Relaxed structures from a DFT study of these cases:
- a (001) superlattice of perovskite SrTiO3 and BaTiO3; 1 and 3 cation planes in turn, stress-free
- perovskite BaTiO3; stress-free

They can include metastable forms, forms that only their symmetry keeps from distorting, and reference structures, such as a clean host or a free molecule. Many lattices were held, and may come from another functional. Learned potentials proposed many of the starting structures, and made any amorphous part.

A crystal, started in the perovskite structure (Ba3SrTi4O12), relaxed in PBEsol with the lattice free:
{"group": "Cm", "cell": {"a": 5.612, "b": 5.601, "c": 15.872, "beta": 90.18}, "sites": [["Ba", "2a", 0.4961, 0.5, 0.2499], ["Ba", "2a", 0.4971, 0.5, 0.5021], ["Ba", "2a", 0.4973, 0.5, 0.7548], ["O", "2a", 0.0063, 0.5, 0.2455], ["O", "2a", 0.0064, 0.5, 0.4976], ["O", "2a", 0.007, 0.5, 0.7499], ["O", "2a", 0.0133, 0.5, 0.9993], ["O", "4b", 0.2593, 0.2479, 0.3731], ["O", "4b", 0.2594, 0.248, 0.1191], ["O", "4b", 0.2599, 0.2479, 0.6256], ["O", "4b", 0.2608, 0.2484, 0.8792], ["Sr", "2a", 0.4897, 0.5, 0.0033], ["Ti", "2a", 0.4854, 0, 0.1261], ["Ti", "2a", 0.4874, 0, 0.3787], ["Ti", "2a", 0.4874, 0, 0.8832], ["Ti", "2a", 0.4877, 0, 0.6311]]}

A crystal, started in the perovskite structure (Ba3SrTi4O12), relaxed in r2SCAN+rVV10 with the lattice free:
{"group": "Cm", "cell": {"a": 5.628, "b": 5.616, "c": 15.932, "beta": 90.2}, "sites": [["Ba", "2a", 0.4965, 0.5, 0.2495], ["Ba", "2a", 0.4973, 0.5, 0.502], ["Ba", "2a", 0.4976, 0.5, 0.755], ["O", "2a", 0.0058, 0.5, 0.2449], ["O", "2a", 0.0059, 0.5, 0.4972], ["O", "2a", 0.0064, 0.5, 0.7498], ["O", "2a", 0.0126, 0.5, 0.9992], ["O", "4b", 0.2595, 0.2474, 0.1187], ["O", "4b", 0.2596, 0.2473, 0.373], ["O", "4b", 0.2601, 0.2473, 0.6258], ["O", "4b", 0.2606, 0.2478, 0.8797], ["Sr", "2a", 0.4914, 0.5, 0.0033], ["Ti", "2a", 0.4853, 0, 0.126], ["Ti", "2a", 0.4869, 0, 0.3788], ["Ti", "2a", 0.4871, 0, 0.6315], ["Ti", "2a", 0.4874, 0, 0.8838]]}

A crystal, started in the perovskite structure (Ba3SrTi4O12), relaxed in LDA with the lattice free:
{"group": "Cm", "cell": {"a": 5.553, "b": 5.548, "c": 15.695, "beta": 90.08}, "sites": [["Ba", "2a", 0.4977, 0.5, 0.2493], ["Ba", "2a", 0.4986, 0.5, 0.7543], ["Ba", "2a", 0.4986, 0.5, 0.5016], ["O", "2a", 0.0053, 0.5, 0.4987], ["O", "2a", 0.0054, 0.5, 0.2467], ["O", "2a", 0.0058, 0.5, 0.7509], ["O", "2a", 0.0114, 0.5, 0.9999], ["O", "4b", 0.2571, 0.2488, 0.3735], ["O", "4b", 0.2575, 0.2488, 0.626], ["O", "4b", 0.2576, 0.2488, 0.1194], ["O", "4b", 0.2583, 0.2491, 0.8797], ["Sr", "2a", 0.4923, 0.5, 0.0025], ["Ti", "2a", 0.4893, 0, 0.125], ["Ti", "2a", 0.4907, 0, 0.8819], ["Ti", "2a", 0.4918, 0, 0.3774], ["Ti", "2a", 0.4919, 0, 0.6298]]}
